Relaxed surfaces of ZnMo3F20 (P-1)

Miller indices refer to the conventional cell with roughly a = 4.8 Å, b = 7.5 Å, c = 9.9 Å, alpha = 63.4°, beta = 91.4°, gamma = 89.2°. A slab's termination, or an adsorbate's site, needn't be the most stable one. Unless it was free, the lattice is the bulk crystal's, which may come from another functional.

A (110) slab (60 F, 9 Mo and 3 Zn atoms), relaxed in r2SCAN+rVV10+U with the first 43 atoms held:
72
Lattice="8.8824 0 0 3.9172 9.1168 0 0 0 30.6714" pbc="T T F"
F 5.967 1.982 11.89
F 8.365 2.926 12.278
F 5.41 8.67 12.506
F 3.722 3.388 12.606
Mo 2.725 5.222 12.682
F 9.91 5.94 12.687
F 3.042 7.015 12.913
F 3.549 0.737 12.998
F 7.702 0.657 13.302
Mo 7.034 2.34 13.372
F 6.366 4.023 13.442
F 10.519 3.943 13.746
F 6.061 6.782 13.831
F 1.464 1.291 14.138
F 8.075 7.856 14.057
Mo 6.378 8.575 14.062
F 3.693 5.126 14.238
F 5.703 1.754 14.466
F 8.102 2.697 14.854
F 8.363 5.294 15.145
F 5.002 8.289 15.242
Zn 1.335 2.808 15.336
F 10.468 6.443 15.43
F 3.189 0.322 15.527
F 3.451 2.918 15.818
F 5.85 3.862 16.205
F 7.86 0.49 16.433
F 10.089 4.324 16.533
Mo 9.091 6.158 16.61
F 7.394 6.876 16.615
F 9.409 7.951 16.841
F 1.034 1.673 16.926
F 5.186 1.593 17.23
Mo 4.518 3.276 17.299
F 3.851 4.959 17.369
F 8.003 4.879 17.673
F 3.545 7.717 17.758
Mo 8.828 0.394 17.989
F 5.56 8.792 17.984
F 7.83 2.227 18.066
F 10.059 6.062 18.165
F 3.187 2.69 18.394
F 5.586 3.633 18.781
F 4.908 2.841 7.383
F 6.991 4.319 7.855
F 4.63 5.072 8.639
Mo 5.667 3.59 8.863
F 6.639 2.068 9.117
F 4.31 2.85 9.908
F 1.862 1.314 10.357
F 6.403 4.31 10.373
F 1.949 4.256 11.264
F 4.012 5.493 11.418
Zn 2.862 2.051 11.586
F 7.442 0.103 19.16
Zn 7.861 3.691 19.273
F 0.664 1.243 19.473
F 9.972 3.863 19.789
F 3.396 4.922 20.237
F 5.056 1.29 20.416
F 7.528 4.79 20.629
F 7.423 2.102 20.972
F 10.153 6.056 21.177
Mo 2.017 4.41 21.324
F 2.735 2.725 21.384
Mo 5.956 1.579 21.982
F 5.363 3.304 21.996
F 10.488 8.976 21.965
F 9.527 3.813 22.357
F 2.958 4.906 22.797
F 4.519 1.056 22.971
F 6.933 1.909 23.488

A (-111) slab (60 F, 9 Mo and 3 Zn atoms), relaxed in r2SCAN+rVV10+U with the first 45 atoms held:
72
Lattice="8.9461 0 0 -2.791 8.9756 0 0 0 31.1583" pbc="T T F"
F 5.488 0.876 11.89
F 1.313 1.302 12.193
F -0.989 5.438 12.695
F -1.762 7.647 12.66
F 2.05 4.887 12.753
F 3.098 2.734 12.864
Mo 1.335 3.218 13.024
F -0.446 2.717 13.059
F 2.837 7.56 13.058
F 7.589 0.266 13.294
Mo 5.754 0.309 13.599
F 3.919 0.352 13.903
F 5.88 2.034 14.139
F 0.216 6.877 14.138
Mo -1.564 6.375 14.174
F 5.619 6.859 14.333
F 6.667 4.706 14.445
F 1.532 1.946 14.537
F 0.759 4.155 14.502
F -1.543 8.291 15.004
F 3.512 4.117 15.212
F 3.228 8.717 15.308
Zn 2.561 0.618 15.579
F 8.05 1.493 15.85
F -1.181 6.093 15.947
F 3.875 1.919 16.154
F 0.799 8.265 16.621
F 4.611 5.505 16.713
F 1.573 6.056 16.656
F 5.659 3.352 16.825
F 2.116 3.334 17.02
Mo 3.896 3.836 16.984
F 5.398 8.177 17.019
F 1.204 0.883 17.255
Mo 8.315 0.926 17.56
F 6.48 0.969 17.864
F -0.505 2.651 18.1
Mo 0.997 6.993 18.135
F 2.777 7.494 18.099
F -0.766 7.477 18.294
F 0.282 5.324 18.406
F 4.094 2.563 18.498
F 3.32 4.773 18.463
F 1.018 8.909 18.965
F 8.58 0.359 19.269
F 6.895 3.266 8.134
F 5.196 4.871 9.328
F 5.021 2.326 9.608
Mo 6.347 3.56 9.851
F -1.291 4.82 10.035
F 7.513 2.25 10.428
F 5.005 8.327 10.584
F 0.955 3.484 11.254
Zn 0.037 0.082 11.641
F 5.833 3.782 11.597
Zn 5.09 1.199 19.564
F 1.654 2.093 19.927
F 1.37 6.714 19.911
F 6.448 2.021 20.37
F 3.357 8.337 20.687
F -1.029 8.733 21.058
F 3.716 1.413 21.3
Mo 1.861 1.483 21.633
F 3.483 6.02 21.84
F 0.084 1.542 21.959
F 2.085 3.198 22.211
F 5.354 7.773 22.222
Mo 3.537 7.744 22.432
F 1.715 7.774 22.591
F 6.379 0.494 23.019
F 2.215 0.89 23.324
F 3.71 7.143 24.146

A (10-1) slab (60 F, 9 Mo and 3 Zn atoms), relaxed in r2SCAN+rVV10+U with the first 24 atoms held:
72
Lattice="7.5389 0 0 -3.0613 9.9196 0 0 0 28.0447" pbc="T T F"
F -0.395 2.89 12.249
F 4.434 2.197 12.315
F 2.77 8.442 12.423
F -1.811 7.273 12.659
F 0.749 5.567 13.033
Mo 4.387 8.369 13.289
F 6.873 0.456 13.353
F 2.089 1.807 13.385
F 3.776 6.691 13.714
F -1.667 9.257 13.943
Zn 0.038 2.131 14.022
Mo 3.807 2.131 14.022
F 3.488 3.914 13.962
F 4.126 0.349 14.083
F -1.319 4.925 14.102
F 0.777 7.491 14.33
F 5.525 2.455 14.66
F 0.741 3.806 14.692
Mo 0.166 5.813 14.756
F 3.803 8.615 15.011
F -1.175 6.909 15.385
F 1.782 5.74 15.622
F 3.18 2.066 15.73
F 0.47 1.372 15.796
F -1.587 7.662 6.909
F 3.55 7.901 7.04
F 2.771 0.702 7.43
F 5.358 0.852 7.86
F 5.708 5.655 8.045
Mo 4.771 7.239 8.246
F -2.435 9.304 8.409
F 3.479 5.961 8.479
F 0.901 8.642 8.47
F 0.505 3.535 8.727
Mo 3.861 0.495 8.846
F 3.559 2.239 9.252
F 3.517 8.036 9.583
F -1.677 7.393 9.714
F 6.029 2.925 9.884
Zn 7.216 0.019 9.977
F 0.722 5.399 10.101
F 2.75 0.063 10.216
F 5.222 0.346 10.21
F 0.516 1.706 10.287
Mo 0.048 3.737 10.486
F -1.219 4.851 11.196
F 1.708 3.545 11.251
F -2.596 9.201 11.592
F -0.39 4.981 16.453
F 5.906 0.717 16.794
F -1.767 9.331 16.848
Mo 0.027 0.525 17.558
F -0.441 2.556 17.758
F 2.392 3.916 17.835
F 4.864 4.199 17.829
F 3.831 8.783 17.944
Zn 0.398 4.243 18.067
F 1.585 1.337 18.161
F -1.31 6.788 18.331
F 1.036 6.146 18.462
F 4.055 2.023 18.793
Mo 3.753 3.767 19.198
F 7.109 0.727 19.318
F -0.551 4.878 19.636
F 3.652 5.54 19.575
F 1.074 8.221 19.565
Mo -0.218 6.943 19.798
F -1.156 8.527 20
F 2.256 3.41 20.185
F 4.844 3.56 20.615
F 1.003 6.281 21.005
F -1.399 6.52 21.136

A (010) slab (40 F, 6 Mo and 2 Zn atoms), relaxed in r2SCAN+rVV10+U with the first 20 atoms held:
48
Lattice="4.7571 0 0 0.2779 9.9188 0 0 0 28.9671" pbc="T T F"
F 4.395 5.625 11.879
F 1.109 3.551 12.392
F 3.782 8.132 12.363
F 1.745 9.261 12.786
F 1.86 5.877 13.206
Mo 0.367 4.854 13.408
F 3.632 3.832 13.61
F 3.746 0.448 14.03
F 4.383 6.158 14.424
F 1.709 1.577 14.453
F 1.096 4.084 14.937
F 3.357 8.602 15.336
Mo 2.704 0.468 15.55
F 3.905 2.039 15.74
F 1.335 9.626 15.836
F 2.094 6.181 16.364
F 3.799 4.547 16.695
Zn 0.397 3.166 16.778
F 1.752 1.785 16.861
F 3.457 0.152 17.193
F 3.641 3.781 7.326
F 1.653 4.997 7.745
F 2.982 2.08 8.707
Mo 2.634 3.88 8.849
F 3.862 5.445 8.987
F 0.973 3.152 9.142
F 2.041 9.561 9.639
F 3.804 7.987 9.935
F 1.7 5.237 10.137
Zn 0.304 6.564 10.072
F 3.39 3.603 10.499
F 4.163 0.123 11.037
F 1.623 7.67 11.052
Mo 2.799 9.265 11.273
F 2.12 1.124 11.494
F 4.51 6.623 17.706
F 1.649 4.309 17.832
Mo 2.856 5.873 17.999
F 2.505 7.67 18.187
F 4.441 2.235 18.61
F 1.102 0.096 18.974
F 3.853 4.786 19.119
F 1.831 5.942 19.522
F 1.86 2.406 19.926
Mo 0.396 1.332 20.095
F 3.64 0.312 20.206
F 4.357 2.565 21.18
F 1.133 0.513 21.539

A (011) slab (40 F, 6 Mo and 2 Zn atoms), relaxed in r2SCAN+rVV10+U with the first 21 atoms held:
48
Lattice="4.7571 0 0 0.3375 9.3935 0 0 0 29.3254" pbc="T T F"
F 4.177 5.652 11.683
F 2.802 0.813 11.954
F 3.179 3.168 12.193
F 1.641 6.779 12.426
F 4.164 7.85 13.073
Mo 4.906 6.212 13.3
F 0.891 4.575 13.528
F 3.414 5.645 14.175
F 1.876 9.257 14.407
F 1.916 2.219 14.647
F 0.878 6.773 14.918
F 3.938 1.147 15.033
Mo 2.292 0.823 15.778
F 3.581 8.357 15.81
F 1.491 4.68 16.38
F 1.249 1.926 16.822
F 1.428 8.985 16.773
F 3.528 3.59 16.896
F 3.687 5.925 16.945
Zn 4.936 7.455 16.859
F 3.286 0.837 17.338
F 1.931 6.754 7.26
F 2.253 9.116 7.561
F 4.307 8.095 7.914
F 3.703 5.857 8.584
Mo 2.671 7.696 8.637
F 1.449 2.256 9.249
F 1.526 6.379 9.601
F 1.605 8.73 9.728
F 3.462 1.108 9.775
F 3.63 3.457 9.833
Zn 4.894 4.969 9.763
F 3.672 7.675 10.199
Mo 2.428 2.212 10.818
F 1.463 4.07 10.822
F 0.776 1.864 11.537
Mo 2.484 4.695 17.935
F 1.544 6.547 17.899
F 0.834 4.377 18.68
F 4.316 8.134 18.831
F 2.845 3.292 19.066
F 3.234 5.645 19.317
F 1.76 9.254 19.526
F 3.928 0.919 20.251
Mo 5.061 8.691 20.462
F 1.018 7.03 20.668
F 3.558 8.099 21.322
F 1.047 9.238 22.027

A (012) slab (60 F, 9 Mo and 3 Zn atoms), relaxed in r2SCAN+rVV10+U with the first 47 atoms held:
72
Lattice="4.7571 0 0 0.3971 13.8475 0 0 0 32.305" pbc="T T F"
F 1.856 5.951 12.118
F 3.627 10.311 12.185
F 1.431 8.953 12.34
F 4.177 13.162 12.639
F 1.244 0.664 12.697
F 3.767 1.914 12.702
F 1.474 11.345 12.688
F 3.878 5.23 13.001
F 1.479 3.808 13.123
F 3.469 8.283 13.342
Mo 4.509 0.627 13.738
Mo 2.426 9.767 13.671
Mo 2.232 5.335 13.806
F 1.189 6.818 14.134
F 3.179 11.294 14.354
F 0.78 9.871 14.476
F 3.017 0.59 14.78
F 0.481 1.939 14.838
F 3.184 3.757 14.789
F 0.891 13.187 14.775
F 3.227 6.149 15.137
F 1.031 4.79 15.292
F 2.802 9.151 15.359
Zn 4.539 3.522 16.153
F 1.916 11.741 16.946
F 3.29 2.254 17.013
F 1.094 0.895 17.168
F 1.137 3.287 17.516
F 3.84 5.105 17.467
F 1.304 6.454 17.525
F 3.827 7.704 17.53
F 3.938 11.02 17.829
F 1.538 9.597 17.951
F 3.131 0.225 18.171
Mo 2.088 1.709 18.499
Mo 4.569 6.417 18.567
Mo 2.292 11.125 18.634
F 1.249 12.608 18.963
F 2.842 3.236 19.182
F 0.442 1.814 19.304
F 0.553 5.129 19.603
F 3.076 6.38 19.608
F 3.244 9.547 19.617
F 0.54 7.729 19.666
F 3.286 11.939 19.965
F 1.09 10.58 20.12
F 2.464 1.093 20.187
F 2.284 13.548 7.127
F 4.344 13.021 8.04
F 1.909 11.51 8.31
Mo 2.699 13.066 8.847
F 1.292 0.722 9.096
F 3.72 11.539 9.836
F 3.302 0.086 10.165
F 1.546 12.606 10.416
Zn 4.897 11.553 11.326
Zn 4.576 9.354 21.008
F 3.409 7.997 21.851
F 1.204 6.626 22.05
F 1.254 9.041 22.282
F 4.03 10.944 22.321
F 1.481 12.252 22.335
F 3.993 13.536 22.417
F 3.22 6.025 23.12
Mo 2.183 7.522 23.342
Mo 4.789 12.259 23.438
F 2.933 9.079 23.97
F 0.521 7.661 24.117
F 0.742 10.922 24.446
F 3.287 12.191 24.477
F 0.784 13.523 24.498
F 2.52 6.996 25.071

A (01-1) slab (60 F, 9 Mo and 3 Zn atoms), relaxed in r2SCAN+rVV10+U with the first 45 atoms held:
72
Lattice="4.7571 0 0 0.2183 14.9061 0 0 0 30.9689" pbc="T T F"
F 3.687 1.606 11.834
F 1.049 5.114 11.775
F 1.975 11.723 12.022
F 3.238 14.347 12.2
F 4.336 7.196 12.256
F 1.527 9.383 12.464
F 1.65 2.422 12.721
F 3.573 4.814 12.989
F 0.998 0.129 13.109
Mo 2.644 0.936 13.198
Mo 0.308 5.817 13.271
Mo 2.729 10.698 13.345
F 4.374 11.506 13.433
F 1.8 6.821 13.553
F 3.723 9.213 13.821
F 3.846 2.251 14.078
F 1.037 4.439 14.286
F 2.353 12.193 14.342
F 3.616 14.818 14.52
F 1.686 10.029 14.709
F 4.323 6.521 14.767
F 1.692 1.518 14.963
Zn 0.337 2.788 15.514
F 3.74 4.057 16.064
F 3.965 10.452 16.319
F 1.327 13.961 16.26
F 2.035 5.664 16.507
F 4.395 1.137 16.741
F 3.298 8.288 16.685
F 1.586 3.324 16.949
F 1.928 11.268 17.206
F 3.85 13.661 17.474
F 1.276 8.975 17.594
Mo 2.922 9.783 17.683
Mo 2.788 4.639 17.83
Mo 0.586 14.664 17.756
F 4.434 5.447 17.918
F 1.86 0.761 18.038
F 3.782 3.154 18.306
F 4.124 11.098 18.563
F 2.412 6.134 18.827
F 1.314 13.285 18.771
F 3.675 8.758 19.005
F 1.745 3.97 19.194
F 4.383 0.461 19.252
F 3.618 7.532 7.339
F 1.071 11.397 7.346
F 2.93 5.403 7.813
F 4.288 13.389 7.96
F 1.603 8.421 8.19
F 3.57 10.958 8.534
F 0.927 6.164 8.689
Mo 2.588 6.952 8.741
Mo 0.269 12.003 8.866
F 1.782 12.954 9.246
F 3.805 8.285 9.562
F 0.987 10.521 9.783
F 3.325 5.962 10.103
F 4.318 12.579 10.433
F 1.649 7.612 10.478
Zn 0.292 8.889 10.99
F 3.675 10.112 11.577
F 1.956 10.343 19.457
Zn 0.652 11.62 19.978
F 4.022 12.822 20.522
F 2.368 14.418 21.072
F 1.859 12.082 21.46
Mo 3.123 13.327 22.346
F 4.799 14.069 22.454
F 4.09 11.779 22.682
F 2.806 14.807 23.383
F 2.154 12.64 23.735
